Relaxed point defects in Zr5N2 (C2/c)

Each is one defect in a periodic cell, named by the atoms that it adds and removes. Nearby atoms may have rearranged, and its site needn't be the most stable one. Unless it was free, the lattice is the bulk crystal's, which may come from another functional.

Cu in place of one Zr atom (CuN24Zr59), relaxed in r2SCAN:
84
Lattice="3.0654 0 -12.1037 8.7835 -8.2919 -6.0354 -8.7835 -8.2919 6.0354" pbc="T T T"
Zr 6.582 -10.669 -14.303
Zr 6.616 -5.152 -14.294
N 8.608 -9.649 -13.93
N 5.544 -12.415 -13.299
N 5.541 -6.87 -13.284
Zr 7.555 -7.921 -12.917
Zr 4.597 -14.17 -12.254
Zr 4.597 -8.641 -12.25
Zr 4.584 -3.114 -12.239
Zr 5.829 -11.422 -11.279
Zr 5.831 -5.884 -11.279
N 7.851 -6.935 -10.91
Zr 2.681 -16.155 -10.607
Zr 2.682 -10.598 -10.579
Zr 2.675 -5.081 -10.592
N 4.779 -9.688 -10.267
N 4.77 -4.162 -10.256
Zr 6.814 -8.656 -9.891
Zr 3.82 -13.474 -9.215
Zr 3.837 -7.914 -9.221
Zr 3.802 -2.405 -9.214
Zr 0.732 -3.143 -8.958
Zr 0.79 -14.222 -8.928
Zr 0.771 -8.661 -8.915
Zr 5.051 -10.651 -8.265
Zr -2.18 -7.942 -8.201
Zr 5.056 -5.138 -8.245
N -0.126 -12.446 -7.863
N 7.065 -9.655 -7.865
N -0.176 -6.884 -7.884
Zr 1.912 -5.961 -7.565
Zr 1.889 -0.409 -7.587
Zr 1.959 -11.548 -7.529
N 4.014 -12.458 -7.216
N -3.241 -9.669 -7.245
N 4.008 -6.873 -7.236
Zr -1.205 -10.698 -6.855
Zr 6.029 -7.908 -6.866
Zr -1.223 -5.138 -6.873
Cu 3.036 -14.32 -6.615
Zr 3.068 -8.66 -6.216
Zr 3.069 -3.081 -6.18
Zr 0.047 -13.483 -5.869
Zr 0.007 -7.926 -5.892
Zr 0.02 -2.398 -5.905
Zr 4.22 -11.446 -5.232
Zr -2.961 -8.668 -5.232
Zr 4.289 -5.899 -5.223
N -0.948 -9.694 -4.855
N -0.94 -4.162 -4.861
N 6.306 -6.93 -4.848
Zr 1.213 -16.087 -4.564
Zr 1.143 -10.575 -4.517
Zr 1.156 -5.069 -4.535
N 3.243 -9.687 -4.221
N -4.017 -6.937 -4.236
N 3.261 -4.157 -4.205
Zr -1.991 -11.428 -3.843
Zr 5.258 -8.677 -3.848
Zr -1.996 -5.902 -3.845
Zr 2.302 -13.462 -3.209
Zr 2.298 -7.919 -3.175
Zr 2.306 -2.408 -3.169
Zr -0.741 -14.179 -2.883
Zr -0.764 -8.643 -2.869
Zr -0.772 -3.128 -2.873
Zr -3.729 -7.924 -2.218
N -1.708 -12.408 -1.829
N -1.709 -6.882 -1.836
Zr 0.385 -11.506 -1.509
Zr 0.382 -5.955 -1.506
Zr 0.379 -0.456 -1.513
N -4.786 -9.605 -1.194
Zr -2.758 -10.67 -0.816
Zr -2.803 -5.171 -0.838
Zr -1.527 -7.935 0.144
Zr -1.528 -13.453 0.159
Zr -1.567 -2.417 0.155
Zr -4.486 -8.6 0.81
N -2.496 -9.679 1.203
N -2.549 -4.223 1.159
N -5.561 -6.951 1.918
Zr -3.496 -11.432 2.219
Zr -3.528 -5.948 2.233

Cu in place of one N atom (CuN23Zr60), relaxed in r2SCAN:
84
Lattice="3.0654 0 -12.1037 8.7835 -8.2919 -6.0354 -8.7835 -8.2919 6.0354" pbc="T T T"
Zr 11.092 -8.267 -16.63
Zr 6.58 -10.655 -14.293
Zr 6.603 -5.164 -14.306
N 8.59 -9.636 -13.904
N 5.567 -12.362 -13.318
N 5.543 -6.875 -13.286
Zr 7.557 -7.916 -12.9
Zr 4.58 -14.161 -12.607
Zr 4.599 -8.642 -12.25
Zr 4.612 -3.137 -12.243
Zr 5.809 -11.422 -11.277
Zr 5.829 -5.912 -11.27
N 7.856 -6.937 -10.888
Zr 2.705 -10.582 -10.568
Zr 2.695 -5.067 -10.573
N 4.785 -9.662 -10.273
N 4.781 -4.176 -10.264
Zr 6.801 -8.664 -9.897
Zr 3.798 -13.222 -9.206
Zr 3.83 -7.898 -9.235
Zr 3.888 -2.377 -9.212
Zr 0.79 -3.074 -8.95
Zr 0.814 -14.212 -8.903
Zr 0.776 -8.652 -8.91
Zr 5.028 -10.629 -8.26
Zr -2.174 -7.907 -8.265
Zr 5.066 -5.14 -8.239
N -0.147 -12.44 -7.892
N 7.059 -9.648 -7.903
N -0.16 -6.865 -7.889
Zr 1.928 -5.95 -7.568
Zr 1.909 -11.491 -7.546
Zr 1.889 -0.449 -7.536
N -3.232 -9.651 -7.267
N 4.029 -12.38 -7.194
N 4.002 -6.867 -7.239
Zr -1.198 -10.708 -6.902
Zr 5.999 -7.938 -6.891
Zr -1.213 -5.136 -6.894
Zr 3.074 -14.165 -6.199
Zr 3.048 -8.628 -6.195
Zr 3.071 -3.117 -6.194
Zr 0.015 -13.481 -5.903
Zr 0.017 -7.93 -5.909
Zr 0.009 -2.409 -5.895
Zr -2.859 -8.785 -5.264
Zr 4.289 -11.414 -5.208
Zr 4.304 -5.895 -5.227
N -0.897 -9.723 -4.854
N 6.283 -6.949 -4.858
N -0.944 -4.168 -4.887
Zr 1.165 -16.122 -4.517
Zr 1.153 -10.599 -4.537
Zr 1.16 -5.078 -4.532
Cu -4.432 -7.023 -4.354
N 3.209 -9.684 -4.214
N 3.259 -4.176 -4.21
Zr -1.967 -11.468 -3.865
Zr 5.178 -8.639 -3.807
Zr -1.882 -5.887 -3.815
Zr 2.338 -13.421 -3.247
Zr 2.275 -7.92 -3.157
Zr 2.307 -2.413 -3.176
Zr -0.751 -14.151 -2.877
Zr -0.779 -8.654 -2.861
Zr -0.774 -3.118 -2.893
Zr -3.672 -7.919 -2.021
N -1.705 -12.414 -1.823
N -1.684 -6.867 -1.804
Zr 0.376 -11.493 -1.52
Zr 0.384 -5.952 -1.506
Zr 0.386 -0.467 -1.456
N -4.77 -9.66 -1.191
Zr -2.727 -10.693 -0.796
Zr -2.739 -5.115 -0.834
Zr -1.554 -2.447 0.071
Zr -1.462 -13.526 0.154
Zr -1.518 -7.932 0.182
Zr -4.485 -8.684 0.844
N -2.461 -9.713 1.214
N -2.478 -4.16 1.199
N -5.515 -6.927 1.819
Zr -3.49 -11.456 2.196
Zr -3.49 -5.909 2.188
